Relaxed surfaces of Cr (Pm-3n)

Miller indices refer to the conventional cell with roughly a = 4.5 Å. A slab's termination, or an adsorbate's site, needn't be the most stable one. Unless it was free, the lattice is the bulk crystal's, which may come from another functional.

A (100) slab (Cr32), relaxed in RPBE:
32
Lattice="6.4656 0 0 0 6.4656 0 0 0 23.4237" pbc="T T F"
Cr 1.616 1.616 7.332
Cr 3.23 0.003 8.275
Cr 0.003 3.23 8.275
Cr 5.652 0.831 8.423
Cr 4.047 2.402 8.423
Cr 2.402 4.047 8.423
Cr 0.831 5.652 8.423
Cr 4.849 4.849 9.167
Cr 1.616 1.616 9.422
Cr 4.026 0.787 10.58
Cr 5.672 2.446 10.58
Cr 3.234 3.234 10.594
Cr 0.787 4.026 10.58
Cr 2.446 5.672 10.58
Cr 6.465 6.465 10.594
Cr 4.849 4.849 11.605
Cr 1.616 1.616 11.819
Cr 3.232 0.001 12.83
Cr 5.679 0.793 12.844
Cr 4.02 2.44 12.844
Cr 0.001 3.232 12.83
Cr 2.44 4.02 12.844
Cr 0.793 5.679 12.844
Cr 4.849 4.849 14.002
Cr 1.616 1.616 14.257
Cr 4.064 0.814 15.001
Cr 5.634 2.419 15.001
Cr 0.814 4.064 15.001
Cr 2.419 5.634 15.001
Cr 3.236 3.236 15.148
Cr 6.462 6.462 15.148
Cr 4.849 4.849 16.092

A (100) slab with H added as an adsorbate (Cr32H), relaxed in RPBE with the first 17 atoms held:
33
Lattice="6.4656 0 0 0 6.4656 0 0 0 23.4237" pbc="T T F"
Cr 1.616 1.616 6.082
Cr 3.23 0.003 7.025
Cr 0.003 3.23 7.025
Cr 5.652 0.831 7.173
Cr 4.047 2.402 7.173
Cr 2.402 4.047 7.173
Cr 0.831 5.652 7.173
Cr 4.849 4.849 7.917
Cr 1.616 1.616 8.172
Cr 4.026 0.787 9.33
Cr 5.672 2.446 9.33
Cr 3.234 3.234 9.344
Cr 0.787 4.026 9.33
Cr 2.446 5.672 9.33
Cr 6.465 6.465 9.344
Cr 4.849 4.849 10.355
Cr 1.616 1.616 10.569
Cr 5.674 0.793 11.59
Cr 4.029 2.433 11.591
Cr 0.004 3.229 11.575
Cr 2.44 4.024 11.59
Cr 0.8 5.67 11.591
Cr 3.237 6.461 11.605
Cr 4.855 4.844 12.747
Cr 1.621 1.612 12.97
Cr 5.647 2.402 13.746
Cr 0.83 4.051 13.746
Cr 4.078 0.829 13.789
Cr 2.404 5.621 13.789
Cr 3.242 3.211 13.872
Cr 0.022 6.456 13.872
Cr 4.831 4.868 14.818
H 3.507 6.192 15.164

A (100) slab with H added as an adsorbate (Cr32H), relaxed in RPBE with the first 17 atoms held:
33
Lattice="6.4656 0 0 0 6.4656 0 0 0 23.4237" pbc="T T F"
Cr 1.616 1.616 6.082
Cr 3.23 0.003 7.025
Cr 0.003 3.23 7.025
Cr 5.652 0.831 7.173
Cr 4.047 2.402 7.173
Cr 2.402 4.047 7.173
Cr 0.831 5.652 7.173
Cr 4.849 4.849 7.917
Cr 1.616 1.616 8.172
Cr 4.026 0.787 9.33
Cr 5.672 2.446 9.33
Cr 3.234 3.234 9.344
Cr 0.787 4.026 9.33
Cr 2.446 5.672 9.33
Cr 6.465 6.465 9.344
Cr 4.849 4.849 10.355
Cr 1.616 1.616 10.569
Cr 3.228 0.002 11.576
Cr 5.681 0.794 11.589
Cr 4.028 2.442 11.589
Cr 0.009 3.233 11.58
Cr 2.439 4.022 11.591
Cr 0.793 5.676 11.598
Cr 4.843 4.841 12.74
Cr 1.665 1.646 13.029
Cr 4.065 0.806 13.736
Cr 5.628 2.417 13.752
Cr 0.819 4.088 13.751
Cr 2.418 5.625 13.752
Cr 3.253 3.247 13.887
Cr 6.447 6.458 13.907
H 0.609 1.617 14.531
Cr 4.896 4.907 14.837

A (100) slab with N added as an adsorbate (Cr32N), relaxed in RPBE with the first 17 atoms held:
33
Lattice="6.4656 0 0 0 6.4656 0 0 0 23.4237" pbc="T T F"
Cr 1.616 1.616 6.082
Cr 3.23 0.003 7.025
Cr 0.003 3.23 7.025
Cr 5.652 0.831 7.173
Cr 4.047 2.402 7.173
Cr 2.402 4.047 7.173
Cr 0.831 5.652 7.173
Cr 4.849 4.849 7.917
Cr 1.616 1.616 8.172
Cr 4.026 0.787 9.33
Cr 5.672 2.446 9.33
Cr 3.234 3.234 9.344
Cr 0.787 4.026 9.33
Cr 2.446 5.672 9.33
Cr 6.465 6.465 9.344
Cr 4.849 4.849 10.355
Cr 1.616 1.616 10.569
Cr 5.666 0.792 11.555
Cr 4.023 2.441 11.578
Cr 6.459 3.23 11.56
Cr 2.45 4.035 11.611
Cr 0.797 5.67 11.608
Cr 3.241 6.445 11.611
Cr 4.847 4.867 12.764
Cr 1.649 1.6 12.929
Cr 4.033 0.735 13.748
Cr 5.551 2.403 13.697
Cr 0.021 0.118 13.835
Cr 0.81 3.931 13.757
Cr 3.269 3.264 13.865
Cr 2.404 5.636 13.942
Cr 5.118 4.871 14.89
N 0.599 5.298 15.023

A (100) slab with N added as an adsorbate (Cr32N), relaxed in RPBE with the first 17 atoms held:
33
Lattice="6.4656 0 0 0 6.4656 0 0 0 23.4237" pbc="T T F"
Cr 1.616 1.616 6.082
Cr 3.23 0.003 7.025
Cr 0.003 3.23 7.025
Cr 5.652 0.831 7.173
Cr 4.047 2.402 7.173
Cr 2.402 4.047 7.173
Cr 0.831 5.652 7.173
Cr 4.849 4.849 7.917
Cr 1.616 1.616 8.172
Cr 4.026 0.787 9.33
Cr 5.672 2.446 9.33
Cr 3.234 3.234 9.344
Cr 0.787 4.026 9.33
Cr 2.446 5.672 9.33
Cr 6.465 6.465 9.344
Cr 4.849 4.849 10.355
Cr 1.616 1.616 10.569
Cr 3.232 0.001 11.576
Cr 5.669 0.804 11.582
Cr 4.029 2.44 11.587
Cr 6.454 3.244 11.627
Cr 2.429 4.029 11.582
Cr 0.792 5.67 11.587
Cr 4.831 4.868 12.69
Cr 1.594 1.639 12.908
Cr 4.02 0.817 13.737
Cr 2.416 5.679 13.737
Cr 6.439 0.029 13.847
Cr 5.592 2.373 13.845
Cr 3.204 3.259 13.847
Cr 0.86 4.106 13.845
Cr 4.9 4.799 14.907
N 6.133 3.565 15.199

A (100) slab with N added as an adsorbate (Cr32N), relaxed in RPBE with the first 17 atoms held:
33
Lattice="6.4656 0 0 0 6.4656 0 0 0 23.4237" pbc="T T F"
Cr 1.616 1.616 6.082
Cr 3.23 0.003 7.025
Cr 0.003 3.23 7.025
Cr 5.652 0.831 7.173
Cr 4.047 2.402 7.173
Cr 2.402 4.047 7.173
Cr 0.831 5.652 7.173
Cr 4.849 4.849 7.917
Cr 1.616 1.616 8.172
Cr 4.026 0.787 9.33
Cr 5.672 2.446 9.33
Cr 3.234 3.234 9.344
Cr 0.787 4.026 9.33
Cr 2.446 5.672 9.33
Cr 6.465 6.465 9.344
Cr 4.849 4.849 10.355
Cr 1.616 1.616 10.569
Cr 5.683 0.791 11.549
Cr 4.033 2.458 11.575
Cr 0.002 3.246 11.592
Cr 2.43 4.028 11.618
Cr 0.792 5.668 11.582
Cr 3.228 6.463 11.558
Cr 4.827 4.865 12.787
Cr 1.634 1.713 12.932
Cr 3.967 0.855 13.638
Cr 5.639 2.303 13.728
Cr 2.354 5.655 13.741
Cr 0.749 4.138 13.809
Cr 0.015 0.088 13.874
Cr 3.275 3.331 13.923
N 5.117 3.828 14.63
Cr 4.794 5.578 15.022

A (211) slab (Cr48), relaxed in r2SCAN:
48
Lattice="6.3762 0 0 0 7.8093 0 0 0 24.4036" pbc="T T F"
Cr 1.01 2.134 7.329
Cr 5.366 6.039 7.329
Cr 3.226 1.161 7.643
Cr 3.15 5.066 7.643
Cr 4.803 3.254 7.685
Cr 1.573 7.159 7.685
Cr 5.801 0.799 8.072
Cr 0.576 4.704 8.072
Cr 2.321 3.299 8.943
Cr 4.055 7.204 8.943
Cr 1.642 0.604 9.427
Cr 4.734 4.508 9.427
Cr 6.374 2.593 9.474
Cr 0.002 6.497 9.474
Cr 3.945 1.947 9.849
Cr 2.431 5.852 9.849
Cr 5.588 0.657 10.816
Cr 0.788 4.562 10.816
Cr 3.19 0.013 11.285
Cr 1.597 1.979 11.305
Cr 3.186 3.917 11.285
Cr 4.779 5.884 11.305
Cr 5.558 3.264 11.745
Cr 0.818 7.168 11.745
Cr 4.006 1.942 12.659
Cr 2.37 5.847 12.659
Cr 0.002 1.289 13.119
Cr 1.591 3.227 13.098
Cr 6.374 5.193 13.119
Cr 4.785 7.132 13.098
Cr 2.4 0.644 13.587
Cr 3.976 4.549 13.587
Cr 5.619 3.259 14.554
Cr 0.757 7.163 14.554
Cr 3.19 2.614 14.929
Cr 3.186 6.518 14.929
Cr 4.83 0.698 14.977
Cr 1.546 4.602 14.977
Cr 0.867 1.907 15.46
Cr 5.51 5.812 15.46
Cr 2.613 0.502 16.331
Cr 3.764 4.407 16.331
Cr 4.761 1.952 16.719
Cr 1.615 5.856 16.719
Cr 0.038 0.14 16.76
Cr 6.338 4.045 16.76
Cr 2.178 3.072 17.075
Cr 4.199 6.977 17.075

A (210) slab (Cr96), relaxed in r2SCAN:
96
Lattice="4.5087 0 0 0 20.1634 0 0 0 26.3781" pbc="T T F"
Cr 0 0.292 7.34
Cr 0 4.184 7.73
Cr 0 14.186 7.822
Cr 2.254 3.032 8.058
Cr 2.254 0.528 8.202
Cr 2.254 5.435 8.167
Cr 2.254 13.222 8.225
Cr 2.254 15.717 8.215
Cr 1.065 8.012 8.254
Cr 3.444 8.012 8.254
Cr 2.254 10.485 8.305
Cr 1.048 18.244 8.289
Cr 3.46 18.244 8.289
Cr 0 2.146 8.641
Cr 0 12.33 8.626
Cr 0 5.999 9.055
Cr 0 16.157 9.109
Cr 0 10.12 9.5
Cr 0 0.054 9.7
Cr 2.254 6.489 10.12
Cr 2.254 9.054 10.126
Cr 2.254 11.612 10.071
Cr 2.254 1.507 10.162
Cr 1.141 4.004 10.161
Cr 3.368 4.004 10.161
Cr 1.147 14.162 10.211
Cr 3.362 14.162 10.211
Cr 2.254 16.635 10.175
Cr 2.254 19.148 10.219
Cr 0 8.065 10.657
Cr 0 18.141 10.749
Cr 0 12.111 11.126
Cr 0 2.019 11.185
Cr 0 6.04 11.65
Cr 0 16.148 11.72
Cr 2.254 7.568 12.131
Cr 1.122 10.1 12.123
Cr 3.387 10.1 12.123
Cr 1.136 0.017 12.215
Cr 3.372 0.017 12.215
Cr 2.254 2.528 12.196
Cr 2.254 5.038 12.157
Cr 2.254 12.637 12.188
Cr 2.254 15.157 12.234
Cr 2.254 17.661 12.247
Cr 0 4.021 12.668
Cr 0 14.11 12.709
Cr 0 8.058 13.144
Cr 0 18.154 13.234
Cr 0 2.028 13.71
Cr 0 12.103 13.669
Cr 2.254 8.552 14.131
Cr 2.254 11.056 14.144
Cr 2.254 1.011 14.222
Cr 2.254 3.521 14.182
Cr 1.136 6.032 14.163
Cr 3.372 6.032 14.163
Cr 2.254 13.575 14.19
Cr 2.254 18.644 14.247
Cr 1.122 16.112 14.255
Cr 3.387 16.112 14.255
Cr 0 0.009 14.728
Cr 0 10.064 14.658
Cr 0 4.03 15.193
Cr 0 14.101 15.252
Cr 0 8.072 15.629
Cr 0 18.147 15.721
Cr 1.141 2.045 16.217
Cr 3.368 2.045 16.217
Cr 2.254 4.542 16.216
Cr 2.254 7.064 16.159
Cr 2.254 9.578 16.203
Cr 1.147 12.05 16.167
Cr 3.362 12.05 16.167
Cr 2.254 14.601 16.307
Cr 2.254 17.159 16.252
Cr 2.254 19.723 16.258
Cr 0 5.995 16.678
Cr 0 16.092 16.878
Cr 0 0.05 17.323
Cr 0 10.055 17.269
Cr 0 3.903 17.737
Cr 0 13.883 17.752
Cr 1.048 7.968 18.089
Cr 3.46 7.968 18.089
Cr 2.254 15.727 18.073
Cr 1.065 18.2 18.124
Cr 3.444 18.2 18.124
Cr 2.254 0.614 18.211
Cr 2.254 5.521 18.176
Cr 2.254 10.496 18.163
Cr 2.254 12.991 18.153
Cr 2.254 3.017 18.321
Cr 0 1.865 18.648
Cr 0 12.027 18.556
Cr 0 5.757 19.038

A (100) slab (Cr24), relaxed in r2SCAN with the first 8 atoms held:
24
Lattice="4.5087 0 0 0 4.5087 0 0 0 26.6789" pbc="T T F"
Cr 1.127 0 11.649
Cr 3.382 0 11.649
Cr 2.254 2.254 11.649
Cr 0 2.254 12.776
Cr 0 0 13.903
Cr 2.254 1.127 13.903
Cr 2.254 3.382 13.903
Cr 0 2.254 15.03
Cr 2.254 2.254 7.194
Cr 1.126 0 7.313
Cr 3.382 0 7.313
Cr 0 2.254 8.12
Cr 0 0 9.423
Cr 2.254 1.159 9.411
Cr 2.254 3.349 9.411
Cr 0 2.254 10.505
Cr 2.254 2.254 16.134
Cr 1.117 0 16.178
Cr 3.392 0 16.178
Cr 0 2.254 17.344
Cr 2.254 1.113 18.364
Cr 2.254 3.395 18.364
Cr 0 0 18.489
Cr 0 2.254 19.399

A (110) slab (Cr64), relaxed in r2SCAN with the first 20 atoms held:
64
Lattice="4.5087 0 0 0 12.7525 0 0 0 27.0325" pbc="T T F"
Cr 1.127 1.594 11.922
Cr 3.382 1.594 11.922
Cr 1.127 7.97 11.922
Cr 3.382 7.97 11.922
Cr 0 3.985 12.719
Cr 2.254 5.579 12.719
Cr 0 10.361 12.719
Cr 2.254 11.955 12.719
Cr 0 0 13.516
Cr 2.254 3.188 13.516
Cr 0 6.376 13.516
Cr 2.254 9.564 13.516
Cr 2.254 0.797 14.313
Cr 0 2.391 14.313
Cr 2.254 7.173 14.313
Cr 0 8.767 14.313
Cr 1.127 4.782 15.11
Cr 3.382 4.782 15.11
Cr 1.127 11.158 15.11
Cr 3.382 11.158 15.11
Cr 0 0.188 7.25
Cr 2.254 3 7.25
Cr 2.254 0.795 7.927
Cr 0 2.393 7.927
Cr 2.254 6.913 8.233
Cr 0 9.028 8.233
Cr 1.093 4.689 8.815
Cr 3.416 4.689 8.815
Cr 1.162 11.252 8.815
Cr 3.347 11.252 8.815
Cr 0 7.122 9.375
Cr 2.254 8.818 9.375
Cr 0 0.844 9.51
Cr 2.254 2.344 9.51
Cr 2.254 6.397 10.315
Cr 0 9.544 10.315
Cr 0 3.194 10.356
Cr 2.254 12.746 10.356
Cr 0 5.579 11.128
Cr 2.254 10.362 11.128
Cr 2.254 3.979 11.157
Cr 0 11.961 11.157
Cr 0 0.762 15.884
Cr 2.254 2.426 15.884
Cr 0 7.178 15.858
Cr 2.254 8.762 15.858
Cr 2.254 0.01 16.697
Cr 0 3.178 16.697
Cr 2.254 6.352 16.665
Cr 0 9.589 16.665
Cr 2.254 4.008 17.647
Cr 0 5.571 17.596
Cr 2.254 10.369 17.596
Cr 0 11.932 17.647
Cr 1.127 1.594 18.141
Cr 3.382 1.594 18.141
Cr 1.127 7.97 18.176
Cr 3.382 7.97 18.176
Cr 0 3.902 18.889
Cr 2.254 12.038 18.889
Cr 2.254 5.789 19.026
Cr 0 10.152 19.026
Cr 0 6.372 19.693
Cr 2.254 9.569 19.693

A (210) slab (Cr48), relaxed in r2SCAN with the first 18 atoms held:
48
Lattice="4.5087 0 0 0 10.0817 0 0 0 25.874" pbc="T T F"
Cr 0 8.065 10.669
Cr 0 2.016 11.173
Cr 2.254 1.008 11.677
Cr 2.254 3.529 11.677
Cr 1.127 6.049 11.677
Cr 3.382 6.049 11.677
Cr 2.254 8.569 11.677
Cr 0 0 12.181
Cr 0 4.033 12.685
Cr 0 8.065 13.189
Cr 1.127 2.016 13.693
Cr 3.382 2.016 13.693
Cr 2.254 4.537 13.693
Cr 2.254 7.057 13.693
Cr 2.254 9.578 13.693
Cr 0 6.049 14.197
Cr 0 0 14.701
Cr 0 4.033 15.205
Cr 0 0.043 7.286
Cr 2.254 1.485 7.683
Cr 2.254 9.155 7.692
Cr 1.066 4.018 7.79
Cr 3.442 4.018 7.79
Cr 2.254 6.468 7.814
Cr 0 8.251 8.137
Cr 0 1.998 8.577
Cr 0 6.086 9.031
Cr 2.254 2.471 9.647
Cr 2.254 7.553 9.609
Cr 1.137 0.002 9.689
Cr 3.371 0.002 9.689
Cr 2.254 5.02 9.678
Cr 0 4.033 10.197
Cr 2.254 0.515 15.733
Cr 2.254 3.048 15.693
Cr 2.254 5.571 15.741
Cr 1.157 8.072 15.706
Cr 3.352 8.072 15.706
Cr 0 1.962 16.23
Cr 0 6.078 16.806
Cr 0 9.91 17.243
Cr 1.057 3.977 17.628
Cr 3.452 3.977 17.628
Cr 2.254 1.491 17.689
Cr 2.254 6.555 17.695
Cr 2.254 9.055 17.797
Cr 0 7.902 18.126
Cr 0 1.758 18.533

A (221) slab (Cr56), relaxed in r2SCAN with the first 20 atoms held:
56
Lattice="6.3762 0 0 3.1881 9.5644 0 0 0 24.4245" pbc="T T F"
Cr 4.782 1.594 10.522
Cr 0.797 0.266 10.897
Cr 2.391 5.048 10.897
Cr 3.188 7.439 10.897
Cr 4.782 3.719 11.273
Cr 3.188 0 11.649
Cr 2.391 2.391 11.649
Cr 7.173 7.173 11.649
Cr 4.782 5.845 12.024
Cr 6.376 2.125 12.4
Cr 7.173 4.517 12.4
Cr 8.767 9.299 12.4
Cr 4.782 7.97 12.776
Cr 3.985 1.86 13.152
Cr 3.188 4.251 13.152
Cr 2.391 6.642 13.152
Cr 1.594 0.531 13.527
Cr 5.579 3.985 13.903
Cr 6.376 6.376 13.903
Cr 7.173 8.767 13.903
Cr 3.914 3.974 7.321
Cr 3.51 6.363 7.398
Cr 8.236 8.675 7.452
Cr 1.581 2.467 7.693
Cr 4.182 1.389 7.947
Cr 5.949 6.148 7.912
Cr 6.114 8.558 7.872
Cr 1.642 4.554 8.312
Cr 6.371 1.086 8.61
Cr 5.545 3.529 8.596
Cr 3.884 8.21 8.649
Cr 7.959 6.813 8.979
Cr 2.429 0.809 9.394
Cr 3.202 3.182 9.423
Cr 4.028 5.631 9.354
Cr 7.931 9.007 9.776
Cr 6.382 5.3 10.141
Cr 5.617 7.714 10.136
Cr 7.162 2.905 10.199
Cr 1.593 2.652 14.267
Cr 5.611 1.365 14.593
Cr 4.009 6.077 14.684
Cr 3.174 8.512 14.669
Cr 1.616 4.819 15.071
Cr 3.955 3.456 15.425
Cr 5.52 8.194 15.446
Cr 3.181 1.006 15.46
Cr 7.929 6.945 15.682
Cr 0.868 0.825 16.174
Cr 6.345 3.304 16.19
Cr 5.816 5.73 16.213
Cr 7.986 9.178 16.453
Cr 2.096 2.743 16.727
Cr 3.51 5.275 16.675
Cr 3.776 7.75 16.724
Cr 5.073 1.618 17.016

A (320) slab (Cr72), relaxed in r2SCAN with the first 26 atoms held:
72
Lattice="4.5087 0 0 0 16.2563 0 0 0 25.2217" pbc="T T F"
Cr 2.254 4.377 10.579
Cr 2.254 1.876 10.891
Cr 2.254 15.631 11.204
Cr 0 0.938 11.517
Cr 0 5.002 11.517
Cr 0 9.066 11.517
Cr 1.127 13.13 11.517
Cr 3.382 13.13 11.517
Cr 2.254 10.629 11.829
Cr 2.254 8.128 12.142
Cr 2.254 5.627 12.455
Cr 1.127 3.126 12.767
Cr 3.382 3.126 12.767
Cr 0 7.19 12.767
Cr 0 11.254 12.767
Cr 0 15.318 12.767
Cr 2.254 0.625 13.08
Cr 2.254 14.381 13.392
Cr 2.254 11.88 13.705
Cr 0 1.25 14.018
Cr 0 5.315 14.018
Cr 1.127 9.379 14.018
Cr 3.382 9.379 14.018
Cr 0 13.443 14.018
Cr 2.254 6.878 14.33
Cr 2.254 4.377 14.643
Cr 2.254 15.515 7.303
Cr 2.254 12.953 7.659
Cr 0 6.74 7.821
Cr 1.046 10.556 7.919
Cr 3.463 10.556 7.919
Cr 0 14.868 7.905
Cr 0 2.717 7.969
Cr 2.254 7.967 8.144
Cr 2.254 5.679 8.315
Cr 2.254 3.163 8.748
Cr 0 12.834 8.888
Cr 0 4.864 8.957
Cr 0 8.686 8.976
Cr 1.145 0.671 9.061
Cr 3.363 0.671 9.061
Cr 2.254 14.392 9.224
Cr 2.254 11.846 9.657
Cr 2.254 9.337 9.978
Cr 0 2.846 10.216
Cr 1.137 6.857 10.295
Cr 3.371 6.857 10.295
Cr 0 10.933 10.308
Cr 0 15.002 10.266
Cr 2.254 1.881 14.981
Cr 0 11.587 15.234
Cr 1.137 15.654 15.243
Cr 3.372 15.654 15.243
Cr 0 3.385 15.31
Cr 0 7.519 15.278
Cr 2.254 13.169 15.548
Cr 2.254 10.628 15.894
Cr 2.254 8.072 16.344
Cr 1.172 5.562 16.431
Cr 3.336 5.562 16.431
Cr 0 1.392 16.583
Cr 0 13.834 16.551
Cr 0 9.702 16.687
Cr 2.254 3.062 16.794
Cr 2.254 0.561 17.222
Cr 0 7.641 17.432
Cr 2.254 14.528 17.403
Cr 0 3.525 17.567
Cr 1.04 11.993 17.619
Cr 3.468 11.993 17.619
Cr 0 15.757 17.72
Cr 2.254 9.683 17.831

A (310) slab (Cr64), relaxed in r2SCAN with the first 24 atoms held:
64
Lattice="4.5087 0 0 0 14.2577 0 0 0 25.3297" pbc="T T F"
Cr 0 1.426 10.704
Cr 2.254 8.555 10.704
Cr 0 7.485 11.061
Cr 2.254 11.05 11.061
Cr 1.127 13.545 11.417
Cr 3.382 13.545 11.417
Cr 2.254 1.782 11.774
Cr 0 5.347 11.774
Cr 2.254 4.277 12.13
Cr 0 11.406 12.13
Cr 0 3.208 12.487
Cr 2.254 6.772 12.487
Cr 1.127 9.268 12.843
Cr 3.382 9.268 12.843
Cr 0 1.069 13.2
Cr 2.254 11.763 13.2
Cr 2.254 0 13.556
Cr 0 7.129 13.556
Cr 2.254 2.495 13.912
Cr 0 13.188 13.912
Cr 1.127 4.99 14.269
Cr 3.382 4.99 14.269
Cr 2.254 7.485 14.625
Cr 0 11.05 14.625
Cr 1.087 12.207 7.351
Cr 3.422 12.207 7.351
Cr 2.254 0.346 7.635
Cr 0 3.969 7.653
Cr 2.254 2.885 7.881
Cr 0 10.049 7.91
Cr 0 1.978 8.206
Cr 2.254 5.356 8.251
Cr 1.067 7.854 8.657
Cr 3.442 7.854 8.657
Cr 2.254 10.294 8.78
Cr 0 14.012 8.845
Cr 0 5.683 9.206
Cr 2.254 12.829 9.326
Cr 2.254 1.077 9.593
Cr 0 11.792 9.673
Cr 1.15 3.567 10.015
Cr 3.358 3.567 10.015
Cr 2.254 6.041 10.309
Cr 0 9.663 10.33
Cr 0 2.833 14.966
Cr 2.254 10.001 14.969
Cr 0 8.885 15.315
Cr 2.254 12.496 15.392
Cr 1.148 0.707 15.68
Cr 3.361 0.707 15.68
Cr 0 6.701 16.05
Cr 2.254 3.236 16.114
Cr 2.254 5.77 16.545
Cr 0 12.828 16.502
Cr 0 4.58 16.715
Cr 2.254 8.232 16.754
Cr 1.04 10.622 17.029
Cr 3.469 10.622 17.029
Cr 0 2.372 17.433
Cr 2.254 13.126 17.437
Cr 0 8.283 17.657
Cr 2.254 1.381 17.809
Cr 0 0.37 18.028
Cr 2.254 3.764 18.073

A (221) slab (Cr112), relaxed in r2SCAN:
112
Lattice="6.3762 0 0 0 19.1287 0 0 0 24.8003" pbc="T T F"
Cr 1.31 2.625 7.386
Cr 4.268 1.524 7.745
Cr 5.756 6.084 7.686
Cr 6.059 8.471 7.75
Cr 2.481 15.625 7.714
Cr 1.338 10.824 7.784
Cr 2.897 18.086 7.778
Cr 1.579 4.627 7.976
Cr 4.809 14.194 8.079
Cr 0.063 0.975 8.244
Cr 3.417 10.692 8.229
Cr 5.538 3.46 8.259
Cr 3.701 8.303 8.253
Cr 2.203 13.071 8.327
Cr 0.487 17.66 8.27
Cr 1.607 6.829 8.723
Cr 4.762 16.293 8.716
Cr 2.423 0.775 9
Cr 3.206 3.235 8.962
Cr 4.043 5.651 8.982
Cr 5.687 10.319 9.016
Cr 6.375 12.773 8.967
Cr 0.837 15.206 8.963
Cr 1.629 8.957 9.363
Cr 4.762 18.541 9.366
Cr 5.555 7.751 9.731
Cr 2.36 17.31 9.743
Cr 0.767 2.879 9.835
Cr 0.015 5.302 9.76
Cr 3.962 12.503 9.779
Cr 3.185 14.88 9.8
Cr 4.789 1.58 10.151
Cr 1.64 11.156 10.163
Cr 0.778 0.251 10.534
Cr 2.416 5.032 10.518
Cr 3.207 7.433 10.529
Cr 3.972 9.842 10.501
Cr 6.37 16.994 10.529
Cr 5.603 14.599 10.57
Cr 4.774 3.73 10.894
Cr 1.58 13.285 10.908
Cr 5.592 11.943 11.245
Cr 3.198 0.009 11.285
Cr 2.402 2.377 11.262
Cr 0.803 7.17 11.271
Cr 0.032 9.576 11.267
Cr 3.991 16.748 11.285
Cr 4.784 5.845 11.646
Cr 1.586 15.425 11.662
Cr 0.003 2.128 12.037
Cr 0.815 4.52 12.002
Cr 2.393 9.296 12.019
Cr 3.209 11.705 12.018
Cr 4.003 14.087 12.009
Cr 5.58 18.857 12.031
Cr 4.797 7.981 12.384
Cr 1.609 17.524 12.416
Cr 4.003 1.856 12.798
Cr 3.191 4.248 12.763
Cr 2.392 6.648 12.769
Cr 0.815 11.417 12.792
Cr 0.021 13.799 12.782
Cr 5.581 16.209 12.782
Cr 4.774 10.08 13.138
Cr 1.596 0.532 13.154
Cr 5.591 3.999 13.538
Cr 0.009 6.367 13.515
Cr 0.803 8.757 13.516
Cr 3.22 15.929 13.533
Cr 3.991 18.335 13.529
Cr 2.403 13.562 13.555
Cr 1.586 2.646 13.906
Cr 4.768 12.22 13.893
Cr 2.415 10.906 14.23
Cr 5.604 1.344 14.282
Cr 3.966 6.125 14.266
Cr 3.182 8.511 14.271
Cr 0.784 15.663 14.299
Cr 0.019 18.072 14.271
Cr 1.601 4.796 14.649
Cr 4.828 14.349 14.637
Cr 3.203 1.074 15.04
Cr 3.956 3.497 14.966
Cr 6.373 10.625 15
Cr 0.774 13.002 15.021
Cr 5.548 8.195 15.057
Cr 2.366 17.754 15.07
Cr 1.574 6.964 15.434
Cr 4.817 16.548 15.437
Cr 0.855 0.726 15.818
Cr 0.018 3.141 15.838
Cr 5.611 5.601 15.8
Cr 4.026 10.299 15.838
Cr 3.187 12.732 15.833
Cr 2.499 15.186 15.785
Cr 1.574 9.212 16.084
Cr 4.795 18.675 16.077
Cr 2.35 2.916 16.541
Cr 3.675 7.845 16.53
Cr 5.391 12.434 16.474
Cr 0.513 17.202 16.548
Cr 3.251 5.401 16.556
Cr 0.229 14.813 16.571
Cr 1.62 11.311 16.722
Cr 4.767 1.749 16.824
Cr 6.085 7.419 17.022
Cr 4.526 14.681 17.016
Cr 2.568 0.293 17.114
Cr 1.079 4.852 17.055
Cr 5.669 9.88 17.086
Cr 2.87 17.034 17.05
Cr 4.498 3.752 17.414

A (100) slab (Cr48), relaxed in r2SCAN:
48
Lattice="6.3762 0 0 0 6.3762 0 0 0 27.8061" pbc="T T F"
Cr 1.594 1.594 7.311
Cr 3.19 3.19 8.256
Cr 6.375 6.375 8.256
Cr 3.994 0.823 8.394
Cr 5.57 2.365 8.394
Cr 0.823 3.994 8.394
Cr 2.365 5.57 8.394
Cr 4.782 4.782 9.156
Cr 1.594 1.594 9.356
Cr 5.599 0.769 10.532
Cr 3.965 2.419 10.532
Cr 6.373 3.191 10.549
Cr 2.419 3.965 10.532
Cr 0.769 5.599 10.532
Cr 3.191 6.373 10.549
Cr 4.782 4.782 11.589
Cr 1.594 1.594 11.717
Cr 3.993 0.794 12.775
Cr 5.571 2.394 12.775
Cr 3.196 3.196 12.788
Cr 0.794 3.993 12.775
Cr 2.394 5.571 12.775
Cr 6.368 6.368 12.788
Cr 1.594 1.594 13.923
Cr 4.782 4.782 13.883
Cr 3.18 0.008 15.018
Cr 5.582 0.805 15.031
Cr 3.982 2.383 15.031
Cr 0.008 3.18 15.018
Cr 2.383 3.982 15.031
Cr 0.805 5.582 15.031
Cr 4.782 4.782 16.089
Cr 1.594 1.594 16.217
Cr 0.003 0.003 17.258
Cr 3.957 0.777 17.274
Cr 5.607 2.411 17.274
Cr 3.185 3.185 17.258
Cr 0.777 3.957 17.274
Cr 2.411 5.607 17.274
Cr 4.782 4.782 18.45
Cr 1.594 1.594 18.65
Cr 5.553 0.806 19.412
Cr 4.011 2.382 19.412
Cr 2.382 4.011 19.412
Cr 0.806 5.553 19.412
Cr 3.186 0.002 19.55
Cr 0.002 3.186 19.55
Cr 4.782 4.782 20.495

A (110) slab (Cr32), relaxed in r2SCAN with the first 12 atoms held:
32
Lattice="4.5087 0 0 0 6.3762 0 0 0 26.2355" pbc="T T F"
Cr 2.254 3.985 11.125
Cr 0 5.579 11.125
Cr 1.127 1.594 11.922
Cr 3.382 1.594 11.922
Cr 0 3.985 12.719
Cr 2.254 5.579 12.719
Cr 0 0 13.516
Cr 2.254 3.188 13.516
Cr 2.254 0.797 14.313
Cr 0 2.391 14.313
Cr 1.127 4.782 15.11
Cr 3.382 4.782 15.11
Cr 0 0.33 7.329
Cr 2.254 2.858 7.329
Cr 2.254 0.561 7.942
Cr 0 2.627 7.942
Cr 1.127 4.782 8.761
Cr 3.382 4.782 8.761
Cr 0 0.793 9.486
Cr 2.254 2.395 9.486
Cr 2.254 0.005 10.347
Cr 0 3.183 10.347
Cr 0 0.778 15.876
Cr 2.254 2.41 15.876
Cr 0 3.207 16.699
Cr 2.254 6.357 16.699
Cr 2.254 3.972 17.636
Cr 0 5.592 17.636
Cr 1.127 1.594 18.142
Cr 3.382 1.594 18.142
Cr 0 3.82 18.846
Cr 2.254 5.745 18.846
